Relaxed point defects in La2SiO5 (P21/c)

Each is one defect in a periodic cell, named by the atoms that it adds and removes. Nearby atoms may have rearranged, and its site needn't be the most stable one. Unless it was free, the lattice is the bulk crystal's, which may come from another functional.

One O vacancy (La16O39Si8, charge +2), loosely relaxed in r2SCAN:
63
Lattice="7.0438 0 6.6382 2.2628 7.5914 -6.6484 -2.2628 7.5914 6.6484" pbc="T T T"
La 1.812 8.547 -5.1
O 4.12 8.175 -4.15
O 2.253 6.576 -3.376
Si 3.787 7.033 -3.003
La 0.727 2.853 -1.722
O 3.816 7.867 -1.58
O 3.057 3.246 -0.87
O 2.849 10.659 -0.834
La 5.924 6.298 -0.627
O 5.591 9.668 -0.329
O 1.184 4.825 -0.064
O 1.126 12.383 -0.049
Si 2.722 4.371 0.289
O 8.184 6.612 0.304
Si 2.666 11.901 0.253
O 3.757 5.596 0.404
La 3.642 8.807 0.732
O 5.469 7.336 1.64
O 2.808 3.496 1.675
O 2.869 11.119 1.686
O 1.766 8.144 2.213
La 4.747 12.633 2.64
La 4.766 4.929 2.687
O 4.432 1.844 3.002
O -0.034 2.881 2.998
O 4.507 9.358 2.986
O -0.014 10.412 3.026
Si 5.539 8.123 3.077
O -0.036 6.632 3.268
Si 1.54 7.066 3.471
O 7.067 8.576 3.473
O 2.556 5.823 3.552
O 7.03 12.39 3.597
O 7.046 4.783 3.67
O 2.554 13.385 3.719
La 2.273 10.214 3.942
La 2.221 2.613 3.972
O 5.191 6.962 4.179
O 5.136 14.62 4.226
La 7.645 10.595 4.725
O 4.177 4.137 4.947
O 1.724 7.947 4.85
La 7.473 6.532 5.001
O 4.274 11.608 4.954
La 3.602 6.472 5.948
Si 4.365 3.311 6.349
O 3.414 9.475 6.288
Si 4.422 10.73 6.339
O -1.106 8.57 6.375
O 5.989 10.272 6.628
O 5.908 2.838 6.654
O 1.452 5.534 6.865
O 6.016 6.739 6.899
La 1.144 8.815 7.293
O 4.088 4.456 7.504
O 4.12 11.841 7.528
O 3.061 7.335 8.317
La 6.396 4.797 8.356
La 6.345 8.547 8.352
La 6.392 12.337 8.401
Si 3.157 8.174 9.734
O 4.709 8.622 10.072
La 5.219 6.677 11.775

One O vacancy (La16O39Si8), relaxed in r2SCAN:
63
Lattice="7.0438 0 6.6382 2.2628 7.5914 -6.6484 -2.2628 7.5914 6.6484" pbc="T T T"
La 1.852 8.539 -5.093
O 4.161 8.157 -4.163
O 2.279 6.584 -3.364
Si 3.826 7.008 -3.025
La 0.668 10.434 -1.797
La 0.746 2.854 -1.739
O 3.956 7.821 -1.602
O 2.997 10.849 -0.899
La 5.926 6.412 -0.635
O 1.127 8.57 -0.333
O 5.617 9.547 -0.34
O 1.156 4.792 -0.054
O 1.13 12.397 -0.039
Si 2.791 4.467 0.263
O 8.142 6.633 0.306
Si 2.684 11.975 0.267
La 3.387 8.84 0.626
O 5.221 7.232 1.618
La -0.436 8.547 1.553
O 2.827 3.514 1.667
O 2.843 11.122 1.663
O 1.867 8.14 2.424
La 4.779 4.898 2.737
La 4.773 12.602 2.684
O 4.462 9.376 2.949
O 4.518 1.875 2.977
O 0.003 2.822 3.024
Si 5.452 8.109 3.005
O 0.031 10.433 3.007
O 0.008 6.585 3.289
O 7.011 8.549 3.278
O 7.034 4.74 3.625
Si 1.562 7.018 3.596
O 7.03 12.359 3.624
O 2.563 5.759 3.67
O 2.573 13.348 3.679
La 2.264 2.619 3.939
La 2.277 10.201 3.951
O 5.17 7.002 4.193
O 4.195 4.071 4.987
O 1.716 7.877 4.987
O 4.233 11.664 4.956
La 7.48 6.631 5.092
O 0.763 10.805 5.77
La 3.634 6.414 6.015
O 3.374 9.55 6.286
Si 4.356 3.214 6.378
O -1.103 8.535 6.353
Si 4.358 10.819 6.357
O 5.911 2.788 6.682
O 5.908 10.405 6.696
O 1.432 5.632 6.984
O 5.901 6.63 6.955
La 1.151 8.822 7.276
O 4.038 4.345 7.535
O 4.007 11.953 7.507
O 3.076 7.331 8.304
La 6.369 4.742 8.4
La 6.341 12.332 8.419
Si 3.235 8.191 9.695
O 4.793 8.594 10.009
O 2.896 7.067 10.86
La 5.221 6.646 11.731

One O vacancy (La16O39Si8, charge -2), loosely relaxed in r2SCAN:
63
Lattice="7.0438 0 6.6382 2.2628 7.5914 -6.6484 -2.2628 7.5914 6.6484" pbc="T T T"
La 1.857 8.545 -5.056
O 2.319 6.649 -3.424
Si 4.027 6.935 -3.312
O 4.155 7.84 -1.831
La 0.672 10.459 -1.798
La 0.726 2.848 -1.735
O 2.971 10.791 -0.912
O 3.005 3.234 -0.818
La 5.833 6.324 -0.658
O 1.174 8.553 -0.334
O 5.566 9.641 -0.317
O 1.14 12.363 -0.084
O 1.13 4.79 -0.015
Si 2.7 11.958 0.217
Si 2.688 4.374 0.321
O 8.142 6.565 0.286
O 3.644 5.676 0.365
La 3.435 8.778 0.588
O 5.331 7.308 1.644
La -0.428 8.556 1.551
O 2.868 11.139 1.628
O 2.862 3.608 1.748
O 1.857 8.215 2.405
La 4.75 5.004 2.718
La 4.706 12.599 2.669
O 4.411 1.719 2.952
O -0.047 2.897 3.017
Si 5.487 8.175 3.028
O 4.466 9.414 2.956
O 0.007 10.436 3.041
O 0.01 6.61 3.252
O 7.032 8.616 3.349
Si 1.543 7.103 3.585
O 7 12.365 3.613
O 7.062 4.773 3.653
O 2.609 5.907 3.666
La 2.234 2.561 3.914
O 2.396 13.044 3.914
La 2.253 10.302 4.004
O 5.209 7.056 4.205
O 5.135 14.582 4.218
O 4.231 4.096 4.927
O 1.615 7.967 4.965
O 4.295 11.6 5.002
La 7.543 6.65 5.065
La 3.618 6.563 6.006
Si 4.334 3.283 6.345
O -1.165 8.523 6.347
O 3.456 9.444 6.306
Si 4.389 10.75 6.402
O 5.882 2.835 6.67
O 5.957 10.39 6.735
O 1.449 5.617 6.839
O 5.941 6.674 6.93
La 1.019 8.529 7.437
O 4.021 4.431 7.488
O 3.995 11.864 7.553
O 3.189 7.233 8.335
La 6.302 4.768 8.399
La 6.372 12.379 8.436
Si 3.213 8.116 9.714
O 4.738 8.605 10.06
La 5.171 6.63 11.767

One O vacancy (La16O39Si8, charge -4), loosely relaxed in r2SCAN:
63
Lattice="7.0438 0 6.6382 2.2628 7.5914 -6.6484 -2.2628 7.5914 6.6484" pbc="T T T"
O 2.273 6.701 -3.486
Si 3.819 7.12 -3.144
O 3.981 8.008 -1.778
La 0.718 10.411 -1.799
La 0.726 2.857 -1.721
La 0.774 6.53 -1.428
O 2.995 10.846 -0.908
La 5.338 6.111 -0.612
O 1.176 8.623 -0.275
O 5.537 9.688 -0.238
O 1.099 4.61 -0.03
O 1.161 12.398 -0.025
Si 2.981 4.615 0.063
Si 2.705 11.945 0.278
O 8.205 6.588 0.351
La 3.433 8.762 0.656
La -0.396 8.548 1.548
La 8.788 8.521 1.475
O 2.813 3.526 1.657
La -0.561 4.751 1.722
O 5.328 7.269 1.683
O 2.83 11.104 1.679
O 1.828 0.672 2.359
O 1.868 8.182 2.51
La 4.729 4.942 2.647
La 4.782 12.593 2.701
O 4.498 1.824 3.014
O -0.013 2.846 3
O 4.495 9.389 3.003
O 0.017 10.408 2.975
Si 5.49 8.121 3.081
O 0.004 6.596 3.323
O 7.041 8.587 3.346
O 2.603 13.495 3.443
Si 1.553 7.03 3.643
O 7.01 12.316 3.64
O 7.098 4.792 3.652
O 2.531 5.757 3.731
La 2.274 2.714 3.866
La 2.204 10.275 4.039
O 5.162 7.027 4.247
O 5.14 14.599 4.202
O 4.192 4.11 4.982
O 1.711 7.856 5.045
O 4.186 11.622 4.968
O 0.614 10.507 5.775
La 3.684 6.484 6.027
O -1.22 8.472 6.323
O 3.452 9.459 6.297
Si 4.327 3.293 6.389
Si 4.387 10.767 6.362
O 5.958 10.365 6.603
O 5.861 2.797 6.665
O 1.489 5.568 6.983
O 5.981 6.648 6.987
La 1.105 8.883 7.294
O 4.107 4.452 7.537
O 4.127 11.817 7.591
O 3.08 7.308 8.303
La 6.34 12.361 8.436
Si 3.213 8.14 9.711
O 4.771 8.564 9.992
La 5.115 6.613 11.768

One O vacancy (La16O39Si8, charge -3, atomic moments summing to 0.5 μB), loosely relaxed in r2SCAN:
63
Lattice="7.0438 0 6.6382 2.2628 7.5914 -6.6484 -2.2628 7.5914 6.6484" pbc="T T T"
O 2.279 6.667 -3.483
Si 3.824 7.092 -3.145
La 0.72 10.424 -1.788
La 0.699 2.847 -1.736
O 3.963 7.932 -1.745
La 0.685 6.56 -1.457
O 2.994 10.851 -0.914
La 5.48 6.159 -0.626
O 1.162 8.618 -0.281
O 5.541 9.675 -0.308
O 1.137 4.622 -0.055
O 1.152 12.404 -0.029
Si 2.929 4.517 0.072
O 8.138 6.585 0.332
Si 2.698 11.952 0.273
La 3.427 8.777 0.663
La 8.792 8.521 1.488
O 2.92 3.567 1.611
La -0.393 8.554 1.564
La -0.582 4.75 1.736
O 5.348 7.301 1.688
O 2.822 11.107 1.672
O 1.834 0.667 2.378
O 1.876 8.199 2.521
La 4.74 5 2.683
La 4.785 12.564 2.695
O 4.468 1.804 3.015
O 0.021 2.848 2.995
O 4.525 9.433 2.997
O 0.002 10.424 2.996
Si 5.509 8.158 3.083
O 0.006 6.605 3.316
O 7.066 8.596 3.36
O 2.599 13.457 3.461
O 7.074 4.789 3.641
Si 1.551 7.043 3.649
O 7.037 12.318 3.621
O 2.54 5.776 3.739
La 2.28 2.676 3.896
La 2.213 10.286 4.02
O 5.115 14.587 4.212
O 5.187 7.062 4.257
O 4.21 4.116 4.97
O 4.23 11.623 4.968
O 1.7 7.865 5.054
O 0.615 10.526 5.79
La 3.681 6.473 6.03
O -1.215 8.467 6.333
O 3.427 9.479 6.289
Si 4.335 3.282 6.372
Si 4.387 10.766 6.365
O 5.868 2.79 6.668
O 5.95 10.372 6.653
O 1.481 5.578 6.984
O 5.98 6.641 6.981
La 1.1 8.837 7.287
O 4.095 4.429 7.53
O 4.069 11.836 7.57
O 3.077 7.303 8.305
La 6.317 12.346 8.421
Si 3.194 8.128 9.719
O 4.751 8.553 10.013
La 5.11 6.607 11.756

One O vacancy (La16O39Si8, charge -1, atomic moments summing to 0.6 μB), loosely relaxed in r2SCAN:
63
Lattice="7.0438 0 6.6382 2.2628 7.5914 -6.6484 -2.2628 7.5914 6.6484" pbc="T T T"
La 1.871 8.549 -5.068
O 4.18 8.187 -4.145
O 2.297 6.606 -3.366
Si 3.845 7.036 -3.013
La 0.743 2.851 -1.751
La 0.685 10.427 -1.804
O 3.974 7.778 -1.56
O 2.977 10.873 -0.888
La 5.902 6.4 -0.616
O 1.129 8.565 -0.344
O 5.633 9.556 -0.264
O 1.143 4.796 -0.105
O 1.125 12.42 -0.012
Si 2.793 4.47 0.186
O 8.135 6.64 0.319
Si 2.678 11.987 0.283
La 3.404 8.846 0.593
O 2.759 3.471 1.55
La -0.417 8.544 1.544
O 5.19 7.232 1.59
O 2.847 11.127 1.674
O 1.883 8.083 2.411
La 4.766 12.631 2.701
La 4.73 4.76 2.757
O 4.577 1.939 2.951
O -0.057 2.853 3.006
Si 5.431 8.074 2.988
O 4.449 9.352 2.953
O 0.039 10.413 2.973
O -0.015 6.601 3.302
O 6.991 8.523 3.265
O 7.091 4.723 3.64
Si 1.552 6.986 3.6
O 2.49 5.681 3.694
O 7.021 12.376 3.662
O 2.589 13.37 3.655
La 2.32 2.792 3.897
La 2.283 10.164 3.929
O 5.146 6.98 4.184
O 4.223 11.653 4.941
O 1.733 7.858 4.978
O 4.251 4.118 5.094
La 7.465 6.625 5.068
O 0.762 10.798 5.693
La 3.644 6.403 6.02
O 3.38 9.537 6.268
Si 4.363 10.807 6.34
Si 4.367 3.219 6.45
O -1.101 8.528 6.355
O 5.929 2.79 6.726
O 5.915 10.396 6.671
O 1.435 5.637 7.006
O 5.897 6.639 6.954
La 1.137 8.836 7.272
O 4.019 11.933 7.49
O 4.053 4.344 7.615
O 3.066 7.347 8.311
La 6.389 4.752 8.407
La 6.325 12.334 8.426
Si 3.242 8.216 9.692
O 4.808 8.584 10.004
O 2.88 7.115 10.87
La 5.2 6.654 11.741

One O vacancy (La16O39Si8, charge +1, atomic moments summing to 0.3 μB), relaxed in r2SCAN:
63
Lattice="7.0438 0 6.6382 2.2628 7.5914 -6.6484 -2.2628 7.5914 6.6484" pbc="T T T"
La 1.821 8.544 -5.101
O 4.131 8.153 -4.188
O 2.258 6.589 -3.356
Si 3.809 7.021 -3.029
La 0.71 2.846 -1.755
La 0.658 10.519 -1.848
O 3.934 7.868 -1.623
O 3.023 3.236 -0.883
O 2.945 10.761 -0.873
La 5.907 6.349 -0.635
O 5.607 9.609 -0.34
O 1.154 4.81 -0.058
O 1.131 12.381 -0.042
Si 2.699 4.363 0.277
O 8.171 6.619 0.303
Si 2.682 11.936 0.261
O 3.723 5.599 0.369
La 3.537 8.805 0.683
O 5.392 7.314 1.635
La -0.548 8.545 1.636
O 2.812 3.5 1.668
O 2.862 11.107 1.67
O 1.825 8.147 2.341
La 4.759 4.951 2.68
La 4.754 12.605 2.662
O 4.471 1.842 2.977
O -0.007 2.847 3.006
Si 5.505 8.138 3.049
O 4.481 9.378 2.972
O 0.002 10.419 3.016
O -0.015 6.607 3.279
O 7.044 8.583 3.403
Si 1.549 7.039 3.546
O 7.038 4.773 3.643
O 2.559 5.791 3.618
O 7.03 12.358 3.617
O 2.552 13.356 3.683
La 2.275 10.208 3.946
La 2.258 2.602 3.954
O 5.174 6.995 4.184
O 1.71 7.909 4.931
O 4.196 4.104 4.958
La 7.45 6.572 5.036
O 4.239 11.641 4.959
La 3.618 6.432 5.983
O -1.117 8.559 6.347
O 3.375 9.522 6.286
Si 4.385 10.774 6.349
Si 4.362 3.264 6.356
O 5.91 2.817 6.665
O 5.943 10.33 6.65
O 1.436 5.592 6.935
O 5.947 6.674 6.926
La 1.141 8.789 7.274
O 4.059 4.399 7.514
O 4.075 11.893 7.525
O 3.066 7.318 8.299
La 6.37 4.761 8.389
La 6.366 12.339 8.406
Si 3.198 8.17 9.7
O 4.755 8.601 10.017
O 2.891 7.038 10.855
La 5.214 6.653 11.755

One O vacancy (La16O39Si8, charge +2), relaxed in HSE06:
63
Lattice="7.0438 0 6.6382 2.2628 7.5914 -6.6484 -2.2628 7.5914 6.6484" pbc="T T T"
La 1.829 8.555 -5.097
O 4.11 8.193 -4.139
O 2.263 6.573 -3.373
Si 3.791 7.044 -2.995
La 0.735 2.843 -1.722
O 3.826 7.874 -1.573
O 3.042 3.226 -0.864
O 2.836 10.639 -0.826
La 5.927 6.288 -0.632
O 5.578 9.7 -0.325
O 1.189 4.822 -0.065
O 1.137 12.384 -0.05
Si 2.722 4.358 0.291
O 8.188 6.622 0.31
Si 2.67 11.887 0.257
O 3.771 5.568 0.395
La 3.655 8.82 0.741
O 5.462 7.332 1.638
O 2.81 3.488 1.676
O 2.88 11.114 1.692
O 1.762 8.159 2.219
La 4.747 12.644 2.635
La 4.756 4.932 2.674
O 4.414 1.818 3.01
O -0.032 2.903 2.989
O 4.489 9.329 2.993
O -0.021 10.41 3.036
Si 5.536 8.111 3.076
O -0.027 6.634 3.273
O 2.578 5.85 3.544
Si 1.546 7.076 3.472
O 7.057 8.576 3.476
O 7.034 12.391 3.591
O 7.041 4.766 3.668
O 2.572 13.412 3.718
La 2.271 10.204 3.949
La 2.217 2.612 3.974
O 5.196 6.942 4.171
O 5.148 14.604 4.219
La 7.656 10.597 4.713
O 4.176 4.148 4.943
O 1.727 7.951 4.852
La 7.455 6.515 4.993
O 4.268 11.612 4.952
La 3.593 6.466 5.94
Si 4.368 3.326 6.345
O 3.391 9.502 6.298
Si 4.417 10.739 6.338
O -1.108 8.562 6.379
O 5.978 10.265 6.626
O 5.903 2.841 6.653
O 1.472 5.501 6.859
O 6.022 6.752 6.896
La 1.146 8.826 7.303
O 4.1 4.476 7.496
O 4.129 11.86 7.519
O 3.053 7.329 8.314
La 6.386 4.813 8.354
La 6.361 8.546 8.356
La 6.384 12.331 8.404
Si 3.153 8.164 9.731
O 4.703 8.62 10.064
La 5.203 6.675 11.784

One O vacancy (La16O39Si8, charge +1, atomic moments summing to 0.3 μB), loosely relaxed in HSE06:
63
Lattice="7.0438 0 6.6382 2.2628 7.5914 -6.6484 -2.2628 7.5914 6.6484" pbc="T T T"
La 1.841 8.551 -5.1
O 4.124 8.169 -4.18
O 2.268 6.586 -3.356
Si 3.812 7.033 -3.023
La 0.674 10.522 -1.864
La 0.719 2.836 -1.756
O 3.944 7.877 -1.619
O 3.011 3.217 -0.878
O 2.934 10.743 -0.869
La 5.908 6.343 -0.642
O 5.593 9.64 -0.333
O 1.161 4.806 -0.059
O 1.141 12.382 -0.046
Si 2.701 4.351 0.278
O 8.173 6.63 0.307
Si 2.684 11.922 0.262
O 3.74 5.57 0.361
La 3.547 8.817 0.689
O 5.386 7.308 1.636
La -0.537 8.547 1.64
O 2.818 3.492 1.669
O 2.872 11.102 1.673
O 1.817 8.164 2.347
La 4.752 4.955 2.67
La 4.754 12.614 2.661
O 4.45 1.814 2.984
O -0.007 2.867 2.998
O 4.466 9.349 2.978
O -0.004 10.42 3.023
Si 5.505 8.125 3.051
O -0.006 6.61 3.282
O 7.037 8.582 3.406
Si 1.555 7.05 3.547
O 7.035 4.759 3.643
O 2.578 5.817 3.612
O 7.032 12.356 3.612
O 2.571 13.384 3.679
La 2.255 2.596 3.96
La 2.275 10.193 3.951
O 5.183 6.973 4.178
O 1.716 7.912 4.935
O 4.193 4.114 4.955
La 7.436 6.557 5.036
O 4.229 11.646 4.957
La 3.615 6.427 5.978
O -1.117 8.548 6.348
O 3.355 9.551 6.294
Si 4.38 10.786 6.348
Si 4.363 3.279 6.353
O 5.932 10.327 6.649
O 5.904 2.818 6.666
O 1.455 5.561 6.93
O 5.95 6.686 6.924
La 1.144 8.799 7.28
O 4.071 4.42 7.508
O 4.083 11.913 7.518
O 3.057 7.311 8.296
La 6.358 4.774 8.389
La 6.353 12.336 8.408
Si 3.192 8.158 9.697
O 4.744 8.599 10.012
O 2.901 7.02 10.849
La 5.197 6.651 11.761

One O vacancy (La16O39Si8), loosely relaxed in HSE06:
63
Lattice="7.0438 0 6.6382 2.2628 7.5914 -6.6484 -2.2628 7.5914 6.6484" pbc="T T T"
La 1.844 8.547 -5.095
O 4.13 8.152 -4.2
O 2.271 6.587 -3.353
Si 3.82 7.023 -3.037
La 0.718 2.833 -1.777
La 0.71 10.473 -1.82
O 4.009 7.87 -1.646
O 3.002 3.216 -0.882
O 2.984 10.798 -0.887
La 5.895 6.377 -0.638
O 5.608 9.606 -0.364
O 1.15 4.795 -0.052
O 1.149 12.391 -0.044
Si 2.692 4.348 0.276
O 3.731 5.567 0.347
O 8.161 6.64 0.305
Si 2.694 11.941 0.265
La 3.473 8.812 0.661
O 5.352 7.29 1.646
La -0.442 8.558 1.585
O 2.823 3.497 1.67
O 2.882 11.106 1.664
O 1.85 8.175 2.413
La 4.764 4.967 2.672
La 4.76 12.603 2.674
O 4.451 1.813 2.969
O 0.006 2.854 2.997
Si 5.487 8.133 3.045
O 4.451 9.357 3.002
O 0.015 10.434 3.016
O 0.014 6.601 3.289
O 7.026 8.591 3.365
O 7.035 4.728 3.607
O 2.589 5.811 3.642
Si 1.565 7.045 3.582
O 7.02 12.373 3.603
O 2.561 13.36 3.657
La 2.281 10.197 3.945
La 2.267 2.582 3.957
O 5.183 6.987 4.188
O 4.205 4.104 4.957
O 1.715 7.896 4.976
O 4.211 11.668 4.958
La 7.433 6.58 5.07
La 3.627 6.407 5.995
Si 4.36 3.255 6.349
O -1.12 8.542 6.34
O 3.339 9.576 6.295
Si 4.362 10.811 6.349
O 5.904 2.811 6.672
O 5.911 10.368 6.656
O 5.913 6.659 6.938
O 1.448 5.594 6.959
La 1.14 8.79 7.268
O 4.048 4.386 7.507
O 4.058 11.943 7.51
O 3.058 7.311 8.294
La 6.334 4.77 8.408
La 6.339 12.335 8.405
Si 3.198 8.159 9.693
O 4.741 8.598 10.025
O 2.884 7.025 10.844
La 5.185 6.643 11.746

One O vacancy (La16O39Si8, charge -1, atomic moments summing to 0.4 μB), relaxed in HSE06:
63
Lattice="7.0438 0 6.6382 2.2628 7.5914 -6.6484 -2.2628 7.5914 6.6484" pbc="T T T"
La 1.837 8.542 -5.07
O 4.122 8.125 -4.212
O 2.291 6.543 -3.365
Si 3.84 6.98 -3.056
La 0.706 2.837 -1.771
O 4.108 7.805 -1.667
La 0.735 10.41 -1.73
O 3.032 10.897 -0.912
La 5.888 6.388 -0.631
O 5.59 9.605 -0.369
O 1.147 4.787 -0.063
O 1.168 12.45 -0.018
Si 2.685 4.332 0.267
O 3.727 5.546 0.33
O 8.155 6.637 0.311
Si 2.713 11.995 0.273
La 3.375 8.837 0.59
O 5.308 7.281 1.63
La -0.425 8.565 1.563
O 2.824 3.485 1.662
O 2.938 11.155 1.662
O 1.857 8.153 2.404
La 4.755 4.968 2.666
La 4.784 12.601 2.678
O 4.448 1.81 2.957
O 0.037 2.878 2.956
Si 5.457 8.137 3.017
O 4.427 9.363 2.994
O 0.008 10.437 3.04
O 0.009 6.6 3.29
O 6.999 8.588 3.314
O 7.031 4.717 3.581
O 2.578 5.796 3.644
Si 1.561 7.036 3.578
O 7.027 12.383 3.596
O 2.564 13.306 3.618
La 2.241 2.564 3.943
La 2.272 10.205 3.922
O 5.169 6.994 4.173
O 4.219 4.092 4.947
La 7.436 6.599 5.044
O 1.721 7.892 4.966
O 4.199 11.665 4.956
O 0.73 10.788 5.761
La 3.651 6.404 5.994
Si 4.351 3.244 6.343
O -1.124 8.539 6.339
O 3.313 9.579 6.283
Si 4.34 10.811 6.346
O 5.888 2.79 6.678
O 5.877 10.355 6.659
O 5.916 6.655 6.919
O 1.45 5.667 6.973
La 1.127 8.764 7.258
O 4.04 4.384 7.493
O 4.047 11.935 7.512
O 3.092 7.322 8.292
La 6.319 4.76 8.422
La 6.349 12.314 8.39
Si 3.204 8.166 9.692
O 4.736 8.612 10.047
O 2.879 7.032 10.842
La 5.18 6.631 11.743

One O vacancy (La16O39Si8, charge -2, atomic moments summing to 0.9 μB), loosely relaxed in HSE06:
63
Lattice="7.0438 0 6.6382 2.2628 7.5914 -6.6484 -2.2628 7.5914 6.6484" pbc="T T T"
La 1.856 8.544 -5.064
O 4.146 8.113 -4.212
O 2.31 6.532 -3.366
Si 3.852 6.973 -3.055
La 0.714 2.859 -1.787
O 4.126 7.797 -1.669
La 0.695 10.324 -1.691
O 3.043 10.908 -0.901
La 5.885 6.413 -0.62
O 5.606 9.576 -0.372
O 1.139 4.763 -0.048
O 1.173 12.473 0.011
Si 2.681 4.333 0.276
O 3.715 5.552 0.322
O 8.144 6.647 0.31
Si 2.713 12.001 0.281
La 3.377 8.842 0.6
O 6.259 4.395 0.877
La -0.385 8.566 1.455
O 5.24 7.297 1.629
O 2.838 3.488 1.671
O 2.939 11.155 1.669
O 1.878 8.201 2.452
La 4.746 4.985 2.686
La 4.793 12.587 2.695
O 0.075 2.881 2.924
O 4.452 1.801 2.965
Si 5.456 8.152 3.012
O 4.458 9.407 3.022
O 0.026 10.455 3.042
O 7.019 8.565 3.207
O 0.02 6.614 3.304
O 7.002 4.716 3.589
Si 1.563 7.064 3.599
O 7.008 12.394 3.603
O 2.573 13.297 3.619
O 2.581 5.823 3.655
La 2.225 2.559 3.949
La 2.269 10.229 3.929
O 5.165 7.013 4.168
O 4.193 4.09 4.962
O 1.728 7.907 4.996
O 4.19 11.691 4.978
La 7.474 6.69 5.071
O 0.739 10.787 5.773
La 3.668 6.4 6.011
Si 4.349 3.229 6.348
O -1.102 8.54 6.334
O 3.33 9.601 6.318
Si 4.324 10.857 6.377
O 5.891 2.786 6.667
O 5.866 10.474 6.736
O 5.867 6.581 6.948
O 1.456 5.669 6.985
La 1.141 8.765 7.264
O 4.025 4.35 7.51
O 3.092 7.316 8.298
La 6.321 4.767 8.444
La 6.332 12.319 8.413
Si 3.214 8.161 9.697
O 4.744 8.606 10.049
O 2.883 7.027 10.846
La 5.187 6.62 11.746

One O vacancy (La16O39Si8, charge -3, atomic moments summing to 0.5 μB), relaxed in HSE06:
63
Lattice="7.0438 0 6.6382 2.2628 7.5914 -6.6484 -2.2628 7.5914 6.6484" pbc="T T T"
La 1.866 8.558 -4.989
O 4.163 8.052 -4.218
O 2.343 6.442 -3.35
Si 3.88 6.915 -3.055
La 0.701 2.88 -1.772
O 4.247 7.7 -1.672
La 0.724 10.329 -1.718
O 3.04 10.99 -0.931
La 5.904 6.395 -0.591
O 5.569 9.609 -0.374
O 1.143 4.768 -0.065
O 1.167 12.507 0.034
Si 2.68 4.33 0.267
O 3.713 5.547 0.319
O 8.145 6.653 0.327
Si 2.713 12.041 0.28
La 3.327 8.839 0.51
O 6.251 4.362 0.887
La -0.393 8.574 1.456
O 5.205 7.306 1.621
O 2.954 11.162 1.642
O 2.848 3.477 1.654
O 1.878 8.234 2.434
La 4.727 4.969 2.698
La 4.805 12.592 2.692
O 0.112 2.982 2.817
O 4.442 1.803 2.966
Si 5.427 8.165 2.996
O 4.451 9.432 3.042
O 0.021 10.461 3.042
O 6.993 8.584 3.168
O 0.019 6.652 3.296
O 6.989 4.703 3.581
O 2.585 5.861 3.63
Si 1.564 7.097 3.581
O 7.009 12.443 3.585
O 2.58 13.218 3.585
La 2.156 2.513 3.946
La 2.274 10.262 3.902
O 5.166 7.029 4.159
O 5.137 14.624 4.206
O 4.189 4.116 4.956
La 7.522 6.77 5.035
O 1.726 7.932 4.981
O 4.213 11.685 4.989
O 0.745 10.791 5.76
La 3.677 6.429 5.999
Si 4.333 3.245 6.335
O -1.093 8.55 6.342
O 3.345 9.58 6.31
Si 4.334 10.838 6.378
O 5.868 2.785 6.652
O 5.875 10.459 6.741
O 5.838 6.644 6.939
O 1.444 5.719 6.996
La 1.137 8.763 7.261
O 4.015 4.374 7.494
O 3.102 7.324 8.308
La 6.309 4.806 8.414
La 6.323 12.318 8.415
Si 3.207 8.168 9.707
O 4.731 8.621 10.07
La 5.178 6.638 11.763

One O vacancy (La16O39Si8, charge -4, atomic moments summing to 0.9 μB), relaxed in HSE06:
63
Lattice="7.0438 0 6.6382 2.2628 7.5914 -6.6484 -2.2628 7.5914 6.6484" pbc="T T T"
La 1.864 8.56 -4.974
O 4.164 8.038 -4.217
O 2.334 6.433 -3.351
Si 3.873 6.897 -3.061
La 0.707 2.869 -1.77
O 4.237 7.671 -1.674
La 0.726 10.333 -1.73
O 3.041 11.019 -0.946
La 5.897 6.408 -0.562
O 5.566 9.587 -0.385
O 1.141 4.698 -0.065
O 1.176 12.535 0.053
Si 2.687 4.303 0.271
O 3.714 5.524 0.309
O 8.14 6.656 0.341
Si 2.713 12.036 0.289
La 3.262 8.811 0.485
O 6.253 4.357 0.887
La -0.343 8.561 1.403
O 2.984 11.158 1.645
O 2.864 3.461 1.661
O 5.213 7.272 1.653
O 1.904 8.25 2.488
La 4.739 4.958 2.713
La 4.804 12.593 2.693
O 0.133 2.995 2.799
O 4.434 1.801 2.977
Si 5.434 8.151 3.016
O 4.474 9.429 3.079
O 0.025 10.464 3.063
O 7.001 8.574 3.172
O 0.023 6.652 3.33
O 6.98 4.671 3.572
O 2.585 5.849 3.633
Si 1.57 7.091 3.599
O 7.007 12.49 3.578
O 2.562 13.196 3.562
La 2.279 10.254 3.895
La 2.151 2.507 3.955
O 5.166 7.018 4.18
O 5.103 14.621 4.223
O 4.187 4.103 4.968
O 1.736 7.908 5.01
O 4.199 11.696 4.987
La 7.544 6.774 5.086
O 0.763 10.766 5.766
La 3.671 6.409 6.004
Si 4.327 3.223 6.345
O 3.349 9.581 6.313
O -1.082 8.543 6.359
Si 4.334 10.842 6.37
O 5.862 2.761 6.656
O 5.878 10.471 6.706
O 5.775 6.617 6.929
O 1.446 5.716 7.017
La 1.145 8.748 7.267
O 4.009 4.345 7.508
O 3.091 7.324 8.329
La 6.327 4.831 8.414
La 6.33 12.289 8.413
Si 3.194 8.164 9.731
O 4.708 8.611 10.121
La 5.17 6.646 11.769
